Relaxed surfaces of Si10GaLi3Al2Zn4S10 (Cm)

Miller indices refer to the conventional cell with roughly a = 100.1 Å, b = 3.8 Å, c = 6.3 Å, beta = 90.0°. A slab's termination, or an adsorbate's site, needn't be the most stable one. Unless it was free, the lattice is the bulk crystal's, which may come from another functional.

A (510) slab (12 Al, 6 Ga, 18 Li, 60 S, 60 Si and 24 Zn atoms), relaxed in r2SCAN+rVV10 with the first 60 atoms held:
180
Lattice="6.2767 0 0 -0.0078 50.927 0 0 0 24.3887" pbc="T T F"
Si 2.054 10.542 10.75
Zn 0.08 30.868 10.741
S 2.419 30.91 10.749
Si 2.04 0.372 10.753
Si 5.967 0.449 10.767
Si 5.983 10.613 10.763
Al 0.111 20.861 10.775
S 2.326 20.886 10.779
S 2.253 41.129 10.755
Al 6.256 41.108 10.751
S 5.561 33.004 11.144
S 5.392 43.146 11.136
Al 3.122 43.172 11.141
Si 2.845 2.548 11.163
Si 5.193 2.616 11.176
Si 2.828 12.708 11.158
Si 5.178 12.79 11.174
Zn 3.132 22.964 11.171
S 5.53 22.972 11.173
Zn 3.238 33.047 11.152
S 2.441 37.237 11.943
Si 2.056 6.928 11.989
Si 5.984 6.984 12
S 2.419 17.155 11.997
Li 6.268 17.167 11.999
Zn 0.087 27.29 11.988
S 2.421 27.335 11.996
Li 0.001 37.388 11.971
S 2.214 47.804 12.015
Ga 6.144 47.77 12.008
Si 2.843 9.096 12.398
Si 5.192 9.156 12.41
Li 3.152 19.404 12.422
S 5.586 19.514 12.442
S 5.56 29.435 12.392
Zn 3.226 29.478 12.401
Li 3.121 39.572 12.383
S 5.574 39.675 12.403
Si 2.84 49.852 12.401
Si 5.191 49.918 12.414
Si 2.054 3.304 13.227
Si 5.981 3.363 13.238
Si 2.06 13.465 13.222
Si 5.985 13.538 13.236
Zn 0.099 23.717 13.235
S 2.422 23.769 13.245
Zn -0.006 33.812 13.218
S 2.392 33.788 13.214
S 2.437 43.915 13.202
Li -0.004 43.967 13.212
Si 2.845 5.476 13.637
Si 5.195 5.532 13.647
Ga 3.011 15.612 13.628
S 5.359 15.587 13.623
Zn 3.219 25.904 13.648
S 5.557 25.856 13.639
Al 3.246 35.899 13.612
S 5.462 35.891 13.61
Li 3.126 46.231 13.639
S 5.551 46.224 13.638
Si 2.084 11.167 6.76
S 2.343 21.571 6.822
S 2.384 41.793 6.835
Si 2.046 1.104 6.883
S 2.469 31.548 6.937
S 5.523 43.874 7.232
Si 5.193 3.525 7.268
S 5.59 33.821 7.336
S 5.571 23.726 7.414
Si 6.17 1.464 7.481
Si 6.251 11.507 7.502
Si 5.142 13.505 7.452
Zn 0.341 31.858 7.525
Al 0.359 21.807 7.639
Al 0.365 42.033 7.669
Si 3.07 2.941 7.804
Si 2.974 12.988 7.842
Zn 3.458 33.359 7.821
Zn 3.383 23.242 7.868
Al 3.509 43.308 7.941
S 2.494 27.967 8.128
Si 2.108 7.649 8.179
S 2.484 17.768 8.208
S 2.501 37.879 8.202
S 2.217 48.53 8.183
Li 0.187 17.852 8.392
Li 0.209 37.977 8.37
Si 5.136 9.845 8.643
Si 2.789 9.854 8.605
Li 3.049 19.959 8.646
Zn 3.147 30.122 8.619
Si 2.774 50.624 8.612
Si 5.121 50.694 8.627
Si 6.22 7.812 8.671
S 5.577 20.222 8.739
Zn 0.379 28.18 8.723
S 5.541 30.15 8.652
Li 3.055 40.024 8.711
S 5.58 40.413 8.657
Ga 0.053 48.684 8.743
Zn 6.257 34.522 9.446
S 2.488 44.571 9.411
Si 5.962 4.021 9.453
Si 2.027 4.074 9.516
Si 2.047 14.238 9.532
Si 5.979 14.266 9.511
Zn 0.084 24.435 9.524
S 2.427 24.481 9.52
S 2.388 34.48 9.517
Li 0.013 44.694 9.527
Si 2.837 6.236 9.888
Si 5.18 6.184 9.924
S 5.372 16.307 9.906
Ga 3.005 16.411 9.856
S 5.556 26.571 9.91
Zn 3.201 26.694 9.879
S 5.452 36.581 9.907
Al 3.214 36.66 9.861
S 5.566 46.915 9.879
Li 3.136 47.051 9.909
S 2.247 40.424 14.385
Si 2.031 9.868 14.484
Si 5.962 9.857 14.525
Al 0.095 20.08 14.542
S 2.328 20.186 14.477
Zn 0.064 30.086 14.516
S 2.419 30.197 14.473
Al 6.244 40.378 14.548
Si 1.983 50.589 14.485
Si 5.905 50.616 14.536
S 5.383 42.443 14.767
Si 2.898 1.8 14.876
Si 5.237 1.907 14.92
Si 5.127 12.031 14.885
Zn 3.128 22.239 14.948
S 5.535 22.27 14.861
Zn 3.224 32.337 14.876
S 5.567 32.289 14.864
Al 3.111 42.456 14.937
Si 2.771 12.045 14.963
S 2.436 36.542 15.636
Si 3.048 8.212 15.723
S 2.422 16.452 15.718
Li 6.232 16.629 15.732
S 2.405 26.619 15.733
Zn 3.517 28.592 15.666
Si 3.163 48.96 15.657
Si 2.059 6.113 15.793
Si 6.003 6.283 15.763
Zn 0.012 26.646 15.774
Li 6.186 36.834 15.758
Ga 6.054 47.049 15.839
S 2.214 47.105 15.808
Li 3.354 18.725 16.001
Li 3.285 39.053 16.019
S 5.644 18.83 16.146
S 5.593 39.006 16.095
Si 5.21 8.431 16.227
S 5.633 28.799 16.257
Si 5.276 49.273 16.325
Si -0.003 13.145 16.544
Zn 0.246 33.535 16.524
Si 1.871 2.991 16.583
Zn 0.321 23.399 16.56
Al 3.49 34.972 16.749
Li 0.111 43.489 16.71
Ga 3.083 14.614 16.809
S 2.408 43.148 16.84
Si 5.019 4.513 16.883
Zn 3.48 24.909 16.863
S 2.454 22.946 17.048
S 2.432 33.04 16.973
Si 6.006 2.458 17.082
Si 2.088 12.516 17.202
Li 3.311 45.238 17.172
S 5.332 14.83 17.378
S 5.61 25.211 17.444
S 5.598 45.605 17.377
Si 2.878 4.799 17.573
S 5.475 35.193 17.569

A (510) slab (12 Al, 6 Ga, 18 Li, 60 S, 60 Si and 24 Zn atoms), relaxed in r2SCAN+rVV10 with the first 60 atoms held:
180
Lattice="6.2767 0 0 -0.0078 50.927 0 0 0 24.4329" pbc="T T F"
S 2.437 43.915 10.741
Si 2.054 3.304 10.766
Si 5.981 3.363 10.777
Si 2.06 13.465 10.761
Si 5.985 13.538 10.775
Zn 0.099 23.717 10.774
S 2.422 23.769 10.784
Zn -0.006 33.812 10.757
S 2.392 33.788 10.752
Li -0.004 43.967 10.751
S 5.462 35.891 11.149
Si 2.845 5.476 11.175
Si 5.195 5.532 11.186
Ga 3.011 15.612 11.166
S 5.359 15.587 11.162
Zn 3.219 25.904 11.186
S 5.557 25.856 11.177
Al 3.246 35.899 11.15
Li 3.126 46.231 11.178
S 5.551 46.224 11.177
Si 2.054 9.842 11.999
Si 5.983 9.913 12.013
Al 0.111 20.161 12.024
S 2.326 20.185 12.029
Zn 0.08 30.167 11.991
S 2.419 30.21 11.999
S 2.253 40.429 12.005
Al 6.256 40.408 12.001
Si 2.032 50.599 12.002
Si 5.959 50.676 12.017
Si 2.845 1.848 12.413
Si 5.193 1.916 12.425
Si 2.828 12.008 12.408
Si 5.178 12.09 12.423
Zn 3.132 22.264 12.421
S 5.53 22.272 12.423
Zn 3.238 32.347 12.402
S 5.561 32.303 12.394
S 5.392 42.446 12.386
Al 3.122 42.472 12.39
Si 2.056 6.227 13.239
Si 5.984 6.284 13.25
S 2.419 16.455 13.247
Li 6.268 16.467 13.249
Zn 0.087 26.59 13.237
S 2.421 26.635 13.246
S 2.441 36.537 13.192
Li 0.001 36.688 13.221
S 2.214 47.104 13.264
Ga 6.144 47.07 13.258
Si 2.843 8.395 13.648
S 5.56 28.734 13.642
Li 3.121 38.872 13.633
Si 5.192 8.456 13.659
Li 3.152 18.704 13.671
S 5.586 18.814 13.692
Zn 3.226 28.778 13.65
S 5.574 38.975 13.652
Si 2.84 49.152 13.651
Si 5.191 49.218 13.663
Si 2.096 14.021 6.69
Si 2.048 3.943 6.857
S 2.523 24.409 6.931
S 2.47 34.46 6.971
S 2.467 44.594 7.067
S 5.511 36.694 7.211
Li 0.188 44.965 7.224
Si 5.175 6.35 7.297
S 5.333 16.238 7.385
S 5.621 26.664 7.379
S 5.577 47.086 7.441
Si 6.198 4.308 7.517
Zn 0.4 24.711 7.514
Si 0.023 14.363 7.564
Zn 0.297 34.758 7.56
Li 3.286 46.718 7.575
Si 3.037 5.789 7.787
Ga 3.072 15.836 7.815
Zn 3.48 26.211 7.857
Al 3.52 36.166 7.875
S 2.387 20.866 8.065
S 2.495 30.849 8.134
Si 2.089 10.538 8.189
S 2.297 41.099 8.187
Si 2.082 0.38 8.25
Si 2.787 2.579 8.648
Si 2.734 12.751 8.619
S 5.556 22.977 8.641
S 5.552 33.021 8.625
Al 3.064 43.247 8.605
S 5.394 43.152 8.561
Si 6.197 0.574 8.737
Si 5.127 2.613 8.659
Si 6.202 10.714 8.671
Si 5.095 12.751 8.675
Zn 3.077 22.98 8.662
Zn 0.377 31.019 8.745
Zn 3.169 32.949 8.684
Al 0.41 21.049 8.845
Al 0.246 41.337 8.827
Ga 6.151 47.718 9.438
Si 5.96 6.925 9.452
Si 2.024 6.956 9.502
Li 0.022 17.119 9.522
S 2.456 17.181 9.508
Zn 0.081 27.279 9.484
S 2.433 27.353 9.523
S 2.48 37.26 9.476
Li 0 37.389 9.456
S 2.235 47.808 9.545
Si 2.822 9.118 9.9
Si 5.168 9.086 9.937
Li 3.153 19.479 9.91
S 5.556 29.434 9.91
Zn 3.205 29.551 9.907
Li 3.142 39.68 9.89
Si 2.837 49.843 9.912
S 5.609 19.506 9.956
S 5.596 39.661 9.955
Si 5.181 49.843 9.966
S 2.389 33.072 14.424
S 2.453 43.218 14.43
Si 2.08 2.579 14.52
Si 6.014 2.701 14.499
Si 2.04 12.843 14.46
Si 5.972 12.845 14.518
S 2.43 23.07 14.469
Li 0.003 43.201 14.517
Zn 0.105 22.947 14.594
Zn -0.004 33.076 14.578
S 5.461 35.16 14.793
Si 2.881 4.755 14.914
S 5.376 14.877 14.877
S 5.569 25.145 14.866
Li 3.144 45.546 14.902
S 5.577 45.514 14.905
Si 5.218 4.866 14.975
Ga 3.015 14.974 15.001
Zn 3.219 25.189 14.963
Al 3.238 35.225 14.958
Al 3.38 41.533 15.557
Si 4.968 1.029 15.705
Si 3.032 11.165 15.667
Zn 3.418 21.344 15.674
S 2.405 29.501 15.721
Zn 3.496 31.518 15.669
Si 2.054 9.066 15.791
Si 6.002 9.253 15.757
Al 0.038 19.466 15.833
S 2.293 19.473 15.787
Zn 0.01 29.541 15.789
Al 6.197 39.632 15.804
S 2.256 39.709 15.817
Si 5.926 49.855 15.826
Si 1.998 49.977 15.751
Si 5.19 11.395 16.186
S 5.568 21.624 16.223
S 5.427 41.772 16.206
Si 2.808 1.189 16.262
S 5.616 31.663 16.254
Si 1.875 5.957 16.622
Zn 0.327 26.302 16.563
Ga 6.21 46.839 16.614
Li 0.156 36.181 16.745
Si 5.011 7.497 16.893
Li 0.155 16.028 16.862
Zn 3.481 27.81 16.865
S 2.442 35.728 16.874
Si 3.123 48.306 16.862
S 2.439 15.574 16.998
S 2.463 25.824 17.033
S 2.184 46.421 17.038
Si 6.004 5.445 17.125
Li 3.281 17.758 17.163
Li 3.328 37.86 17.191
S 5.562 18.123 17.318
S 5.61 38.287 17.345
S 5.611 28.09 17.456
Si 2.874 7.778 17.589
Si 5.201 48.637 17.745

A (710) slab (12 Al, 6 Ga, 18 Li, 60 S, 60 Si and 24 Zn atoms), relaxed in r2SCAN+rVV10 with the first 68 atoms held:
180
Lattice="6.2767 0 0 -0.0078 51.7604 0 0 0 24.8242" pbc="T T F"
S 2.441 37.326 10.361
Li 0.001 37.475 10.401
Ga 3.011 15.636 10.492
S 5.359 15.612 10.485
Si 2.845 1.818 10.748
Zn 0.099 23.749 10.681
S 2.422 23.8 10.695
Si 5.193 1.885 10.766
Si 2.054 9.821 10.909
Si 5.983 9.891 10.927
Li 3.121 39.624 10.968
S 5.574 39.725 10.995
Zn 3.219 25.9 11.25
S 5.557 25.853 11.237
Ga 6.144 47.827 11.182
S 2.214 47.861 11.191
Zn -0.006 33.819 11.388
S 2.392 33.795 11.382
Si 2.828 11.952 11.472
Si 5.178 12.033 11.493
Al 0.111 20.112 11.674
S 2.326 20.136 11.68
Si 2.84 49.876 11.723
Si 5.191 49.941 11.74
Si 2.056 6.127 11.886
Si 5.984 6.183 11.901
Al 3.246 35.872 11.93
S 5.462 35.865 11.928
Li -0.004 43.948 12.111
S 2.437 43.896 12.097
Zn 3.132 22.181 12.22
S 5.53 22.189 12.222
Si 2.843 8.26 12.45
Zn 0.08 30.095 12.358
S 2.419 30.137 12.369
Si 5.192 8.32 12.465
S 2.419 16.328 12.627
Li 6.268 16.339 12.63
Li 3.126 46.175 12.699
S 5.551 46.168 12.697
Si 2.054 2.424 12.861
Si 5.981 2.482 12.876
Zn 3.238 32.24 12.924
S 5.561 32.197 12.913
S 2.253 40.329 13.107
Al 6.256 40.308 13.102
Li 3.152 18.541 13.212
S 5.586 18.649 13.24
Zn 0.087 26.437 13.344
Si 2.845 4.561 13.425
Si 5.195 4.616 13.44
S 2.421 26.481 13.356
Si 2.06 12.559 13.585
Si 5.985 12.631 13.604
Al 3.122 42.339 13.638
S 5.392 42.314 13.632
Si 2.032 50.473 13.834
S 5.56 28.547 13.902
Zn 3.226 28.59 13.913
Si 5.959 50.549 13.854
S 2.441 36.362 14.013
S 5.359 14.647 14.137
Ga 3.011 14.672 14.143
Li 0.001 36.511 14.052
Zn 0.099 22.784 14.333
S 2.422 22.836 14.346
Si 2.845 0.854 14.399
Si 5.193 0.92 14.417
S 2.52 24.689 6.911
Si 2.077 10.684 6.972
S 2.194 49.326 7.194
Si 5.216 1.909 7.276
S 5.583 40.487 7.418
Zn 0.395 24.944 7.51
S 5.621 26.91 7.512
Li 3.404 41.112 7.465
Si 2.987 1.785 7.592
Si 6.249 10.974 7.748
S 2.455 34.734 7.666
Si 5.142 12.976 7.827
S 2.382 21.054 7.819
Ga 0.042 49.337 7.882
Zn 3.479 26.419 7.954
Si 5.148 51.398 8.021
S 5.514 36.938 8.082
Si 2.846 51.187 8.085
Si 2.081 7.09 8.209
Si 2.974 12.429 8.169
Zn 0.27 34.988 8.258
Zn 3.075 23.117 8.52
S 5.555 23.144 8.518
Si 6.181 7.184 8.619
Al 0.402 21.19 8.589
S 2.494 31.048 8.565
Li 0.145 44.999 8.629
S 2.466 44.971 8.554
Si 2.79 9.261 8.731
Al 3.513 36.394 8.666
Si 5.135 9.235 8.772
Li 3.079 47.201 8.911
S 5.586 47.455 8.909
S 2.484 17.16 8.969
Si 2.026 3.306 9.115
Si 5.968 3.282 9.083
Li 0.192 17.25 9.097
Zn 0.375 31.172 9.183
Zn 3.169 33.119 9.233
S 5.55 33.164 9.228
Al 6.215 41.273 9.303
Li 3.057 19.333 9.511
S 2.237 41.35 9.508
S 5.568 19.608 9.601
Zn 0.086 27.388 9.643
Si 5.175 5.427 9.728
Si 2.828 5.467 9.708
S 2.436 27.461 9.696
Si 2.032 13.547 9.938
Si 5.97 13.609 9.932
Al 3.107 43.411 9.929
S 5.389 43.293 9.983
S 5.559 29.502 10.24
Zn 3.21 29.625 10.222
Si 2.017 51.459 10.23
Si 5.943 51.524 10.233
Si 2.038 8.781 14.613
Si 5.963 8.786 14.65
Li 3.041 38.562 14.663
S 5.566 38.833 14.729
S 5.56 24.905 14.883
Ga 6.093 46.906 14.941
Zn 3.206 24.921 14.966
S 2.389 32.856 15.017
Si 5.129 10.958 15.129
Zn 6.262 32.816 15.094
S 2.183 47.128 15.126
Si 2.766 10.96 15.197
Al 0.051 19.167 15.389
S 2.315 19.158 15.39
Zn 3.444 21.042 15.373
Si 5.169 49.092 15.513
Si 5.979 5.052 15.632
S 5.448 34.892 15.552
Si 2.833 49.163 15.554
Si 2.05 4.885 15.675
Al 3.207 34.975 15.733
S 2.416 42.927 15.745
Li 6.173 43.24 15.739
Si 3.018 7.007 15.764
S 5.599 21.295 15.904
S 2.405 29.179 16.033
Zn 0.008 29.212 16.086
Zn 3.493 31.188 16.112
Si 5.191 7.196 16.218
S 2.426 15.341 16.295
Li 6.242 15.533 16.304
Al 0.288 39.917 16.347
Li 3.279 45.342 16.294
S 5.576 45.331 16.4
Si 2.073 1.174 16.576
Si 6.03 1.218 16.591
Zn 0.331 25.934 16.65
Li 3.382 17.569 16.748
S 5.616 31.308 16.703
Al 3.417 41.217 16.664
Si 4.951 3.262 16.781
S 5.66 17.701 16.837
Si 6.271 11.967 16.86
Zn 3.485 27.41 17.05
S 2.316 39.354 16.987
Si 6.112 50.64 17.002
S 2.465 25.42 17.085
Ga 3.087 13.416 17.228
Si 2.796 3.327 17.309
Si 2.061 50.628 17.309
Si 2.089 11.297 17.462
S 5.446 41.405 17.497
Li 0.276 35.13 17.594
S 2.494 35.582 17.645
S 5.613 27.659 17.664
S 5.334 13.596 17.805
